Relaxed structures: amorphous SiO2/HfO2 with an oxide layer of 75% Cs and 25% Na

Each slab has the added oxide between SiO2 below and HfO2 above. Learned potentials melted, quenched and relaxed it. DFT then relaxed only its middle, for up to 12 steps.

A slab (Cs6Hf24Na2O100Si24), relaxed in r2SCAN:
156
Lattice="10.5 0 0 0 10.5 0 0 0 30" pbc="T T F"
O 4.412 6.795 5.332
O 7.144 5.593 5.433
O 6.762 8.245 5.471
O 9.366 8.758 5.48
O 7.743 0.365 5.665
O 1.712 7.989 5.662
Si 6.051 6.814 5.846
O 9.973 4.476 5.914
O 1.966 5.513 5.867
Si 2.872 6.86 6.052
Si 7.913 9.271 6.06
O 7.751 3.126 6.21
Si 8.308 4.665 6.236
O 5.55 1.588 6.341
Si 0.274 8.526 6.299
Si 7.18 1.645 6.54
Si 0.908 4.649 6.773
O 0.64 10.018 6.791
O 3.124 0.401 6.892
O 1.903 3.441 7.296
Si 4.538 0.977 7.459
O 5.881 6.712 7.458
O 10.245 7.582 7.499
O 8.402 5.485 7.634
O 3.268 7.054 7.63
O 7.734 9.245 7.709
Si 1.796 0.036 7.762
O 4.245 4.676 7.834
O 7.498 1.3 8.118
O 0.429 5.288 8.206
Si 4.544 6.226 8.216
Si 3.195 3.532 8.308
Si 9.655 6.299 8.284
O 5.365 10.351 8.309
O 4.045 2.17 8.417
O 1.057 1.199 8.656
O 9.501 3.042 8.698
Si 6.973 10.341 8.667
O 2.264 9.379 8.807
Si 10.305 1.921 9.319
O 9.172 6.776 9.732
O 2.709 3.803 9.846
Cs 6.878 3.893 9.797
O 4.781 6.24 9.78
O 7.397 10.269 10.191
Si 2.528 9.255 10.403
O 2.806 7.688 10.733
O 10.038 1.3 10.766
O 3.788 10.133 10.953
Si 4.242 7.007 11.092
O 1.188 9.771 11.143
Si 2.16 3.444 11.349
Si 8.766 6.799 11.343
O 1.924 1.835 11.425
O 5.315 8.146 11.422
O 0.792 4.253 11.63
Si 0.786 0.726 11.708
O 7.693 5.722 11.742
O 8.184 8.319 11.726
Si 7.569 9.802 11.752
O 10.2 6.647 12.13
Si 4.689 9.479 12.19
O 4.213 6.03 12.329
O 6.134 10.212 12.439
O 3.206 3.733 12.548
O 8.537 0.22 12.65
Si 0.334 5.321 12.857
O 0.456 0.559 13.267
Cs 7.349 3.229 13.445
Si 3.351 5.153 13.402
O 1.83 5.802 13.455
O 3.865 9.157 13.479
O 9.921 4.663 13.947
Si 9.473 0.326 13.998
Cs 6.594 7.142 14.222
Na 1.951 8.107 14.351
O 4.117 5.047 14.757
O 9.167 1.586 14.912
O 9.36 9.593 15.037
Cs 1.416 3.002 15.361
Cs 4.085 0.065 16.088
O 2.414 7.892 16.533
Na 4.041 6.169 16.695
Hf 9.209 0.31 16.79
Cs 8.42 4.36 16.788
O 0.503 1.016 17.06
O 7.705 1.571 17.141
Hf 1.781 7.936 18.303
O 2.766 5.89 18.449
O 8.259 9.932 18.394
O 2.538 2.645 18.498
O 0.313 6.157 18.468
O 0.222 9.394 18.514
O 2.724 9.854 18.48
O 5.404 2.493 18.595
O 10.396 3.099 18.62
O 5.515 6.209 18.586
O 5.424 9.893 18.566
Hf 6.671 0.936 18.805
Hf 1.464 0.866 18.859
Hf 1.563 4.35 19.01
O 8.335 4.803 19.89
O 8.338 7.629 19.893
Hf 6.799 6.263 20.023
O 3.061 7.918 20.003
Hf 9.423 9.59 20.016
O 8.151 1.349 20.128
Hf 4.156 2.586 20.106
Hf 3.996 6.125 20.086
Hf 4.158 9.721 20.062
Hf 9.276 2.938 20.215
Hf 9.851 6.324 20.17
O 2.994 0.945 20.353
O 3.002 4.339 20.436
O 0.174 0.88 20.46
O 5.505 0.935 20.681
O 0.342 4.507 20.684
O 5.594 4.702 20.706
O 5.566 7.765 20.706
O 0.283 8.03 20.667
O 4.322 2.726 22.304
O 9.575 2.725 22.28
O 4.321 6.225 22.303
O 9.574 6.223 22.28
O 4.321 9.725 22.304
O 9.574 9.724 22.28
O 1.603 2.718 22.489
O 6.848 2.727 22.487
O 1.602 6.22 22.486
O 6.848 6.225 22.488
O 1.603 9.72 22.489
O 6.846 9.726 22.49
Hf 0.489 0.97 22.768
Hf 5.733 0.976 22.785
Hf 0.489 4.469 22.765
Hf 5.733 4.475 22.786
Hf 0.488 7.97 22.765
Hf 5.733 7.974 22.785
Hf 3.069 2.719 23.887
Hf 8.326 2.724 23.867
Hf 3.068 6.219 23.885
Hf 8.326 6.223 23.867
Hf 3.069 9.719 23.887
Hf 8.325 9.724 23.867
O 9.616 0.974 24.235
O 9.619 4.471 24.236
O 9.618 7.975 24.234
O 1.92 0.969 24.308
O 4.364 0.973 24.259
O 7.178 0.977 24.302
O 1.921 4.469 24.303
O 4.364 4.473 24.261
O 7.179 4.476 24.303
O 1.921 7.969 24.303
O 4.364 7.971 24.26
O 7.179 7.974 24.302

A slab (Cs6Hf24Na2O100Si24), relaxed in r2SCAN:
156
Lattice="10.5 0 0 0 10.5 0 0 0 30" pbc="T T F"
O 4.008 6.889 5.302
O 0.987 2.714 5.44
O 1.86 5.415 5.428
O 1.375 8.033 5.486
O 0.278 0.039 5.632
O 5.607 4.732 5.672
O 6.736 7.254 5.686
O 9.162 8.438 5.84
Si 2.464 6.873 5.898
O 5.872 1.86 6.023
Si 5.41 6.345 5.996
Si 0.933 4.253 6.061
Si 0.179 8.973 6.139
O 9.908 4.815 6.167
Si 1.073 1.298 6.291
O 6.916 9.828 6.285
O 2.594 0.757 6.512
Si 6.163 3.413 6.489
O 7.766 3.491 6.508
Si 7.649 8.38 6.477
Si 6.219 0.589 7.02
Si 8.824 4.387 7.307
O 2.664 7.051 7.518
O 1.383 4.031 7.591
O 5.21 6.527 7.594
O 4.829 0.07 7.716
O 0.377 8.959 7.737
O 0.527 1.597 7.821
Si 3.307 0.58 7.968
O 5.564 3.476 7.99
O 8.032 5.595 7.987
O 7.292 1.156 8.132
O 7.77 8.082 8.088
Si 3.836 6.4 8.445
O 9.531 3.603 8.548
O 3.392 2.081 8.59
Si 0.557 3.048 8.57
O 3.46 4.846 8.568
Si 4.21 3.451 8.854
O 2.446 10.055 8.93
Si 7.83 6.766 9.052
Si 1.074 9.239 9.151
Si 7.596 1.086 9.771
O 9.216 6.766 9.877
O 4.092 7.128 9.852
O 1.153 3.309 10.046
O 6.61 6.438 10.039
O 1.178 7.822 9.959
O 0.171 10.202 10.081
O 8.827 2.03 10.304
O 8.076 10.085 10.337
O 4.442 3.388 10.41
O 6.325 1.535 10.698
Si 10.467 7.122 10.8
Si 5.296 6.852 10.981
Si 9.505 9.887 11.159
O 0.534 5.697 11.415
Na 5.422 9.932 11.425
Si 1.024 4.11 11.463
O 9.844 8.372 11.739
Si 4.159 4.067 11.821
O 4.718 5.558 11.823
Si 9.169 2.14 11.904
O 5.652 7.964 11.991
O 2.523 4.025 12.142
O 10.36 3.218 12.232
O 9.585 0.58 12.295
Si 6.248 1.961 12.37
O 7.787 2.58 12.649
O 5.156 3.169 12.742
O 5.853 0.683 13.148
Cs 7.207 5.574 14.155
Cs 2.903 0.903 14.426
Cs 6.971 9.727 15.439
O 4.226 9.412 15.989
O 9.008 5.812 16.328
Cs 8.841 2.723 16.633
Cs 4.16 6.5 16.627
Cs 10.271 8.386 16.636
O 2.446 1.001 17.218
O 6.697 4.877 17.191
O 5.945 0.989 17.428
Si 7.885 5.999 17.443
O 7.297 7.532 17.448
Hf 4.162 0.005 17.525
O 10.345 2.172 18.828
O 0.184 6.745 19.005
O 2.846 6.672 19.017
O 2.835 9.652 18.979
O 7.861 9.897 19.045
Hf 1.555 1.091 19.149
O 8.183 5.692 19.084
O 0.25 9.724 19.121
O 5.325 9.665 19.108
O 2.42 2.849 19.248
O 5.164 2.831 19.166
Na 1.46 4.777 19.245
O 5.524 6.364 19.196
Hf 6.362 4.415 19.268
Hf 6.667 1.101 19.434
O 7.769 2.953 19.41
Hf 6.7 8.143 19.396
Hf 1.595 8.113 19.634
Hf 9.495 2.588 20.578
Hf 9.55 6.381 20.563
Hf 9.342 9.827 20.593
Hf 3.802 2.871 20.68
Hf 4.061 6.349 20.68
O 8.236 7.976 20.657
O 2.921 0.956 20.785
Hf 4.074 9.787 20.771
O 8.212 1.004 20.885
O 10.261 4.503 20.958
O 3.029 4.691 20.964
O 5.487 0.948 21.076
O 0.259 1.018 21.099
O 5.634 4.605 21.128
O 2.922 8.1 21.148
O 5.51 8.106 21.13
O 0.222 8.055 21.181
O 4.323 2.792 22.796
O 9.574 2.796 22.785
O 4.323 6.292 22.797
O 9.577 6.298 22.782
O 4.319 9.8 22.797
O 9.573 9.806 22.782
O 1.605 2.797 22.988
O 6.851 2.794 22.99
O 1.606 6.294 22.984
O 6.851 6.297 22.983
O 1.603 9.798 22.989
O 6.849 9.797 22.984
Hf 0.489 1.048 23.27
Hf 5.735 1.046 23.28
Hf 0.491 4.545 23.267
Hf 5.738 4.545 23.277
Hf 0.492 8.046 23.266
Hf 5.737 8.046 23.277
Hf 3.075 2.793 24.382
Hf 8.329 2.795 24.373
Hf 3.074 6.291 24.38
Hf 8.328 6.297 24.367
Hf 3.073 9.795 24.383
Hf 8.326 9.797 24.369
O 9.622 1.048 24.745
O 9.622 4.547 24.738
O 9.624 8.049 24.735
O 1.927 1.047 24.803
O 4.371 1.044 24.758
O 7.181 1.044 24.802
O 1.927 4.546 24.804
O 4.371 4.541 24.753
O 7.182 4.549 24.798
O 1.929 8.043 24.798
O 4.372 8.044 24.753
O 7.183 8.048 24.797

A slab (Cs6Hf24Na2O100Si24), relaxed in r2SCAN:
156
Lattice="10.5 0 0 0 10.5 0 0 0 30" pbc="T T F"
O 7.545 0.778 5.228
O 10.329 0.141 5.344
O 1.851 8.677 5.456
O 4.796 1.503 5.572
O 2.276 0.732 5.722
O 6.737 3.185 5.74
O 2.401 5.958 5.674
Si 8.825 0.057 5.957
Si 6.364 1.635 5.985
O 4.416 7.71 5.957
O 8.548 8.969 5.952
Si 1.202 10.078 6.05
Si 2.773 7.508 6.109
O 2.776 3.269 6.232
O 6.147 5.694 6.152
Si 3.366 1.736 6.339
Si 2.027 4.667 6.642
O 0.393 4.509 6.688
Si 6.69 4.343 6.853
O 9.346 6.672 6.893
Si 5.548 6.995 6.914
Si 8.456 7.984 7.218
O 8.212 4.478 7.395
O 6.854 7.806 7.426
O 8.913 0.657 7.489
Si 9.656 5.201 7.504
O 6.475 1.238 7.567
O 0.888 9.844 7.64
O 2.497 7.604 7.709
O 3.584 1.217 7.855
O 5.593 3.934 7.995
O 2.55 5.073 8.13
O 4.798 6.534 8.274
O 9.142 8.653 8.522
Si 7.773 1.135 8.551
Si 3.217 6.475 8.62
Si 0.05 9.358 8.942
O 10.115 5.268 9.051
O 8.244 2.542 9.223
Si 3.796 1.266 9.421
Si 5.285 3.721 9.577
O 7.391 0.207 9.822
O 5.144 2.113 9.804
O 0.853 8.252 9.84
O 2.474 2.081 9.9
O 10.273 0.055 10.025
O 3.999 10.334 10.123
O 3.908 4.241 10.242
O 3.114 6.753 10.178
O 6.594 4.325 10.347
Si 7.849 3.314 10.597
Si 10.351 5.006 10.611
Si 2.614 3.407 10.823
O 1.272 4.293 10.822
O 9.114 4.115 11.19
Si 7.282 0.621 11.403
O 10.289 6.401 11.418
Si 0.682 7.766 11.39
O 7.281 2.232 11.647
Si 4.406 9.978 11.672
Si 10.202 10.476 11.668
Si 3.479 7.03 11.761
O 4.447 8.377 11.833
O 5.946 10.46 12.016
O 8.659 0.211 12.15
O 10.382 8.938 12.156
O 0.804 0.961 12.297
O 2.831 2.797 12.297
O 2.006 7.543 12.258
O 3.344 0.21 12.633
O 4.113 5.875 12.597
Si 2.241 1.395 13.04
Cs 6.809 6.388 13.268
Na 3.73 4.041 13.986
O 2.161 1.737 14.549
O 4.965 4.283 15.79
Cs 7.916 10.463 16.129
Na 4.803 6.515 16.318
Cs 2.985 10.109 16.423
Cs 8.161 4.08 16.596
Cs 1.34 3.748 16.673
O 6.857 7.236 17.079
O 2.872 7.305 17.086
O 9.788 1.829 17.354
O 6.301 1.959 17.493
Hf 4.891 3.454 17.526
Cs 10.148 7.523 17.502
O 3.364 2.139 17.747
O 6.072 4.713 18.671
O 3.663 4.77 18.677
Hf 6.742 6.641 18.899
Hf 2.943 6.709 18.886
O 8.285 0.072 19.04
O 8.524 5.725 19.084
O 1.184 5.835 19.106
Hf 9.863 1.55 19.22
O 4.839 10.436 19.155
O 1.324 0.588 19.264
Hf 6.554 1.272 19.376
Hf 3.224 1.507 19.639
O 4.846 7.137 19.641
O 8.01 2.583 19.875
O 10.378 3.369 19.884
O 5.084 2.575 19.965
O 2.758 8.46 20.032
O 6.905 8.27 20.225
O 10.15 8.51 20.195
Hf 4.741 4.528 20.496
O 2.671 3.082 20.608
Hf 8.497 4.448 20.579
Hf 1.294 4.596 20.648
Hf 4.838 9.077 20.592
Hf 8.444 9.427 20.721
Hf 1.245 9.611 20.695
O 6.599 5.299 21.116
O 3.154 0.142 21.205
O 6.57 0.146 21.161
O 10.011 0.387 21.174
O 3.103 5.631 21.157
O 10.068 5.499 21.287
O 1.326 4.294 22.809
O 4.828 4.294 22.806
O 8.33 4.296 22.805
O 1.319 9.545 22.802
O 4.829 9.544 22.802
O 8.339 9.546 22.802
O 1.327 1.573 22.996
O 4.828 1.569 22.997
O 8.33 1.572 22.993
O 1.325 6.82 22.998
O 4.826 6.819 22.998
O 8.327 6.822 22.994
Hf 3.075 0.458 23.285
Hf 6.58 0.457 23.283
Hf 10.078 0.453 23.287
Hf 3.074 5.705 23.291
Hf 6.577 5.705 23.288
Hf 10.075 5.703 23.289
Hf 1.327 3.038 24.391
Hf 4.828 3.041 24.388
Hf 8.33 3.039 24.387
Hf 1.324 8.292 24.386
Hf 4.827 8.291 24.385
Hf 8.329 8.291 24.384
O 3.077 1.892 24.812
O 6.579 1.892 24.811
O 10.077 1.888 24.814
O 3.077 4.334 24.764
O 6.579 4.333 24.759
O 10.073 4.331 24.763
O 3.075 7.145 24.814
O 6.577 7.144 24.812
O 10.074 7.14 24.814
O 3.073 9.584 24.753
O 6.58 9.584 24.753
O 10.078 9.583 24.764

A slab (Cs6Hf24Na2O100Si24), relaxed in r2SCAN:
156
Lattice="10.5 0 0 0 10.5 0 0 0 30" pbc="T T F"
O 3.939 5.173 5.314
O 6.318 6.711 5.291
O 1.421 1.264 5.545
O 8.316 8.392 5.47
O 9.181 1.003 5.611
O 1.202 4.577 5.61
O 3.978 0.631 5.746
O 0.269 9.429 5.746
O 8.992 4.563 5.808
O 10.44 6.802 5.817
O 5.67 9.144 5.778
O 6.534 1.057 5.97
Si 5.37 5.598 5.983
Si 0.126 0.5 6.129
O 6.305 4.277 6.139
Si 6.825 8.054 6.053
Si 2.709 4.539 6.202
Si 9.786 8.22 6.176
Si 10.389 5.257 6.29
Si 5.329 0.082 6.42
Si 2.78 1.459 6.414
O 3.137 3.019 6.499
Si 7.97 1.132 6.693
Si 7.769 4.099 6.798
O 8.038 2.604 7.328
O 4.993 6.322 7.383
O 2.613 5.385 7.586
O 0.086 0.824 7.741
O 7.034 8.044 7.681
O 9.595 8.329 7.791
O 8.042 10.459 7.805
O 2.591 0.856 7.915
O 10.423 5.112 7.925
O 5.168 0.045 8.043
O 7.86 4.992 8.147
Si 3.793 6.082 8.427
Si 8.206 8.943 8.37
Si 1.27 0.757 8.842
Si 9.235 4.966 9.017
O 3.135 7.508 8.976
O 1.475 9.715 9.338
Si 4.923 0.357 9.583
O 4.311 5.244 9.685
O 9.385 3.593 9.914
Si 2.679 8.756 9.909
O 4.263 1.784 10.046
O 8.121 8.863 9.965
O 1.183 1.763 10.072
O 9.133 6.144 10.123
O 6.431 0.474 10.183
O 4.003 9.679 10.206
O 6.643 5.584 10.886
Si 5.028 5.4 11.172
O 2.012 8.321 11.322
Si 8.106 5.951 11.393
Si 9.168 3.23 11.49
Si 8.445 8.857 11.548
Si 4.359 2.375 11.565
Si 6.894 0.902 11.665
Si 1.358 1.747 11.691
O 8.021 2.084 11.686
O 4.931 3.841 11.727
O 9.99 9.181 11.745
O 2.809 2.378 12.137
O 4.391 6.43 12.139
O 0.083 2.686 12.159
O 8.733 4.646 12.218
O 8.129 7.377 12.183
O 1.381 0.271 12.31
Si 1.009 9.146 12.349
O 7.547 10.033 12.294
O 5.475 1.404 12.371
Cs 1.829 5.742 12.972
O 1.165 8.512 13.766
Cs 3.861 9.741 14.447
Cs 9.955 9.882 15.604
O 1.914 0.261 16.466
Cs 7.581 2.554 16.932
Cs 1.999 3.107 16.989
Cs 7.821 6.606 16.968
O 10.244 7.933 17.482
O 4.477 0.973 17.573
Na 2.084 7.013 17.65
O 9.48 4.468 17.745
O 3.854 8.458 17.888
Hf 2.93 10.206 17.976
O 1.274 9.614 19.234
O 6.032 3.245 19.304
O 7.318 1.21 19.432
Hf 5.168 1.304 19.403
O 3.562 6.15 19.385
O 0.962 6.295 19.416
Hf 10.275 8.117 19.376
O 0.675 3.033 19.512
Hf 10.052 4.764 19.54
O 6.085 6.271 19.471
O 5.822 9.717 19.513
O 3.553 2.861 19.716
Hf 4.873 7.957 19.674
Na 10.03 0.977 19.861
O 8.918 6.645 19.901
O 8.888 9.401 19.934
O 3.446 0.255 19.974
Hf 4.691 4.584 20.038
O 8.483 4.32 20.75
Hf 7.368 10.116 20.914
Hf 7.387 2.653 21.03
Hf 1.97 2.997 21.023
Hf 7.371 6.204 21.041
Hf 2.193 6.357 21.038
O 3.434 8.133 21.058
Hf 2.11 9.803 21.096
O 6.368 8.041 21.403
O 0.845 8.107 21.444
O 1.192 1.114 21.495
O 5.824 1.229 21.509
O 0.788 4.702 21.505
O 3.295 4.666 21.479
O 8.569 1.184 21.556
O 6.054 4.627 21.557
O 1.989 2.874 23.167
O 7.239 2.875 23.169
O 1.99 6.383 23.165
O 7.24 6.38 23.168
O 1.991 9.881 23.166
O 7.24 9.881 23.168
O 4.712 2.884 23.362
O 9.961 2.885 23.362
O 4.713 6.383 23.363
O 9.961 6.384 23.361
O 4.712 9.883 23.361
O 9.963 9.882 23.362
Hf 0.578 1.134 23.649
Hf 0.578 8.134 23.649
Hf 5.828 1.133 23.651
Hf 0.575 4.635 23.651
Hf 5.827 4.634 23.655
Hf 5.827 8.135 23.652
Hf 3.242 2.881 24.751
Hf 8.492 2.881 24.753
Hf 3.241 6.383 24.751
Hf 8.492 6.383 24.753
Hf 3.241 9.882 24.751
Hf 8.493 9.882 24.752
O 1.948 1.133 25.123
O 7.199 1.134 25.124
O 1.949 4.635 25.12
O 7.199 4.633 25.126
O 1.948 8.135 25.123
O 7.199 8.137 25.124
O 4.389 1.133 25.175
O 9.64 1.132 25.175
O 4.389 4.633 25.179
O 9.64 4.634 25.178
O 4.389 8.133 25.176
O 9.641 8.131 25.177

A slab (Cs6Hf24Na2O100Si24), relaxed in r2SCAN:
156
Lattice="10.5 0 0 0 10.5 0 0 0 30" pbc="T T F"
O 1.486 5.811 5.26
O 2.027 2.975 5.516
O 1.448 0.438 5.553
O 0.643 8.482 5.616
O 9.312 0.175 5.934
O 3.98 1.221 5.931
O 10.128 4.132 6.013
Si 1.259 4.335 5.973
O 6.756 0.891 6.097
Si 2.407 1.551 6.25
Si 1.515 7.2 6.169
O 5.111 9.277 6.177
Si 0.287 9.986 6.176
O 3.102 7.544 6.383
Si 5.26 0.381 6.502
Si 8.188 0.898 6.909
Si 4.492 8.036 7.061
O 8.543 2.497 7.235
O 7.865 5.227 7.189
Si 9.067 4.085 7.268
O 5.612 6.841 7.256
O 1.867 4.511 7.476
O 0.76 6.857 7.575
O 0.387 9.993 7.799
O 2.063 1.444 7.88
O 5.217 0.581 8.102
Si 6.961 6.324 8.055
O 8.077 10.421 8.254
Si 0.943 5.465 8.396
O 10.018 4.666 8.519
O 7.754 7.709 8.488
O 4.125 8.691 8.517
Si 0.948 0.635 8.8
O 10.314 1.74 9.193
Si 4.861 9.972 9.211
Si 7.765 9.163 9.278
O 6.495 5.507 9.393
O 1.785 5.78 9.717
Cs 3.853 3.339 9.769
O 8.105 3.49 9.758
O 6.261 9.438 9.822
O 1.489 10.39 10.08
Si 9.367 2.531 10.275
Si 7.404 4.748 10.541
O 3.964 10.402 10.456
O 8.717 9.078 10.583
O 2.57 8.086 10.945
O 8.527 1.414 11.085
O 8.462 5.829 11.073
Si 1.927 6.593 11.14
Si 2.59 9.716 11.057
O 10.283 3.51 11.158
O 6.401 4.284 11.733
O 0.432 6.727 11.681
O 2.923 5.668 12.003
Si 9.053 9.17 12.203
Si 9.518 6.196 12.279
O 0.047 9.659 12.443
O 0.735 1.714 12.532
Si 8.059 1.428 12.647
O 2.488 10.243 12.556
O 4.124 3.423 12.712
O 6.497 1.927 12.833
Si 0.016 3.255 12.796
O 8.858 7.643 12.829
Si 5.765 3.412 13.02
O 8.075 10.289 12.962
Si 1.023 0.275 13.221
O 9.726 4.907 13.207
O 1.49 3.89 13.333
Si 2.971 4.558 13.275
O 9.059 2.47 13.408
Cs 5.869 7.018 13.53
O 5.952 3.959 14.479
O 3.499 5.296 14.56
O 1.077 0.227 14.77
Cs 4.013 1.061 15.221
Na 3.295 7.076 16.026
O 5.57 6.324 16.223
Cs 0.346 4.263 16.323
Cs 7.968 0.588 16.446
Hf 5.022 4.406 16.39
O 3.284 3.442 16.698
O 6.516 3.41 17.172
O 1.55 7.05 17.298
Na 9.791 7.399 17.5
Cs 1.656 10.355 17.486
O 7.641 8.438 17.786
Hf 6.143 7.205 17.979
O 4.415 8.158 18.107
O 4.006 5.211 18.464
O 9.147 5.221 18.451
O 4.109 1.788 18.635
O 8.747 2.023 18.58
Hf 2.753 3.313 18.722
O 1.038 2.356 18.81
Hf 7.753 3.748 18.796
O 6.545 5.492 18.941
Hf 2.428 6.717 18.982
O 9.898 9.054 18.982
O 1.414 4.898 19.237
O 2.472 8.744 19.588
O 6.178 10.339 19.715
Hf 7.976 8.949 19.82
O 6.272 7.787 19.99
Hf 10.082 1.729 20.126
Hf 4.515 8.878 20.109
Hf 5.191 1.525 20.218
O 6.312 3.312 20.209
Hf 10.14 5.509 20.185
Hf 5.083 5.092 20.276
O 1.007 6.964 20.471
Hf 0.664 9.008 20.492
O 0.987 0.405 20.574
O 3.705 3.593 20.622
O 9.183 3.65 20.643
O 8.773 0.115 20.745
O 3.898 6.864 20.664
O 8.857 7.183 20.691
O 3.82 0.148 20.811
O 10.149 1.851 22.342
O 10.15 5.348 22.346
O 10.153 8.845 22.347
O 4.902 1.842 22.354
O 4.906 5.344 22.352
O 4.906 8.836 22.357
O 2.375 1.837 22.538
O 7.621 1.852 22.546
O 2.375 5.336 22.54
O 2.379 8.835 22.545
O 7.624 8.848 22.549
O 7.623 5.354 22.551
Hf 3.492 0.088 22.837
Hf 8.736 0.1 22.829
Hf 3.491 3.588 22.832
Hf 8.737 3.601 22.831
Hf 3.493 7.085 22.835
Hf 8.739 7.1 22.835
Hf 0.902 1.839 23.926
Hf 6.153 1.847 23.94
Hf 0.903 5.337 23.93
Hf 6.152 5.347 23.942
Hf 0.904 8.837 23.931
Hf 6.155 8.844 23.944
O 4.856 0.094 24.316
O 10.106 0.1 24.3
O 4.859 3.596 24.309
O 10.109 3.596 24.302
O 4.856 7.088 24.317
O 10.107 7.095 24.308
O 2.047 0.087 24.354
O 7.298 0.098 24.359
O 2.051 3.585 24.353
O 7.302 3.598 24.362
O 2.048 7.084 24.354
O 7.301 7.1 24.368

A slab (Cs6Hf24Na2O100Si24), relaxed in r2SCAN:
156
Lattice="10.5 0 0 0 10.5 0 0 0 30" pbc="T T F"
O 3.78 10.468 5.235
O 1.109 0.936 5.313
O 9.047 0.356 5.524
O 6.567 9.819 5.493
O 8.426 7.992 5.652
Si 2.573 0.771 5.994
Si 8.095 9.594 6.026
Si 10.237 1.318 6.148
O 10.096 2.97 6.159
O 6.473 6.124 6.15
Si 5.128 10.182 6.159
O 3.135 2.263 6.333
O 8.878 5.301 6.397
Si 7.968 6.648 6.507
O 5.051 3.951 6.678
O 5.435 1.147 6.84
O 4.681 8.892 7.044
Si 4.541 2.48 7.129
Si 9.962 4.317 7.121
Si 5.628 5.337 7.301
O 0.673 5.413 7.4
O 2.347 10.496 7.43
O 8.275 9.634 7.638
O 10.433 0.871 7.703
O 2.32 7.533 7.819
O 4.578 6.407 7.909
O 7.896 7.128 8.076
Si 3.906 7.888 8.057
Si 0.96 6.769 8.294
O 10.276 7.886 8.282
Si 1.273 0.52 8.534
O 6.603 4.826 8.499
O 9.624 3.639 8.568
Si 8.754 8.41 8.59
O 4.354 2.448 8.735
O 1.938 1.768 9.349
O 4.04 8.602 9.499
O 0.902 9.947 9.695
O 1.085 6.246 9.841
Si 3.211 2.658 9.87
Si 9.17 3.328 10.057
O 2.722 4.199 10.066
Si 6.683 4.944 10.143
O 8.455 8.786 10.074
O 8.361 1.907 10.236
O 8.213 4.53 10.584
O 6.409 6.447 10.684
Si 2.138 5.499 10.842
O 5.666 3.962 10.907
O 0.015 3.139 10.954
Si 3.727 8.181 11.016
O 3.318 6.618 11.075
O 3.849 2.17 11.28
Si 1.039 9.793 11.299
Si 8.718 8.924 11.632
O 2.497 9.119 11.622
Si 7.908 1.398 11.723
O 5.085 8.364 11.901
O 10.333 8.841 11.893
O 0.821 0.736 12.019
O 6.386 1.705 12.006
Si 5.184 2.849 12.027
O 8.132 10.345 12.046
Si 6.251 7.191 12.134
Si 0.106 2.19 12.271
O 1.544 5.211 12.302
O 7.799 7.85 12.398
O 9.034 2.052 12.742
O 0.931 2.903 13.427
O 6.014 6.377 13.446
O 4.965 3.252 13.517
Si 1.109 4.546 13.784
Na 8.288 6.008 13.75
Cs 2.951 7.341 14.154
O 10.225 5.149 14.294
O 2.251 4.641 14.885
Cs 3.173 1.898 15.147
Cs 6.079 9.23 15.335
Cs 8.381 2.926 15.534
Cs 5.136 5.033 15.899
Cs 10.094 9.245 15.886
Na 0.624 5.724 16.343
O 7.773 0.461 16.639
O 2.011 7.529 16.648
O 7.808 7.487 16.566
O 6.61 2.471 18.417
Hf 7.934 7.279 18.442
O 1.163 9.552 18.396
Hf 7.899 0.701 18.517
O 1.363 2.246 18.474
O 3.832 2.267 18.489
O 9.131 2.398 18.484
O 1.347 5.546 18.452
O 6.611 5.564 18.455
O 9.167 5.594 18.474
O 3.83 5.729 18.489
Hf 2.46 7.508 18.476
O 3.748 9.306 18.49
O 8.821 9.242 18.608
Hf 2.444 0.524 18.981
Hf 2.521 3.979 18.973
Hf 7.781 4.013 19.049
O 6.256 7.747 19.573
O 6.232 0.316 19.672
Hf 5.23 2.239 19.947
Hf 5.187 5.818 19.963
Hf 10.498 5.773 20.029
O 1.055 7.551 19.983
Hf 10.328 9.269 19.986
Hf 10.456 2.249 20.057
Hf 5.009 9.22 20.06
O 1.108 0.531 20.43
O 9.084 0.588 20.43
O 1.132 3.97 20.399
O 6.329 4.004 20.426
O 3.828 0.545 20.518
O 3.858 4.011 20.479
O 9.098 7.421 20.451
O 3.87 7.473 20.506
O 9.12 3.998 20.55
O 5.006 2.256 22.159
O 10.253 2.256 22.154
O 5.005 5.758 22.16
O 10.256 5.752 22.152
O 5.008 9.253 22.158
O 10.255 9.253 22.154
O 7.726 2.257 22.347
O 7.728 5.76 22.347
O 7.73 9.257 22.348
O 2.48 2.259 22.356
O 2.478 5.76 22.354
O 2.478 9.261 22.355
Hf 3.594 0.509 22.647
Hf 8.843 0.509 22.635
Hf 3.594 4.011 22.644
Hf 8.842 4.008 22.633
Hf 3.592 7.511 22.646
Hf 8.844 7.508 22.634
Hf 1.007 2.258 23.74
Hf 6.26 2.256 23.741
Hf 1.006 5.756 23.74
Hf 6.261 5.758 23.741
Hf 1.005 9.257 23.741
Hf 6.262 9.255 23.741
O 4.968 0.507 24.116
O 10.214 0.508 24.109
O 4.966 4.011 24.116
O 10.213 4.008 24.108
O 4.966 7.513 24.116
O 10.212 7.508 24.109
O 2.154 0.509 24.171
O 7.409 0.507 24.163
O 2.154 4.008 24.168
O 7.407 4.008 24.16
O 2.152 7.508 24.169
O 7.409 7.506 24.164
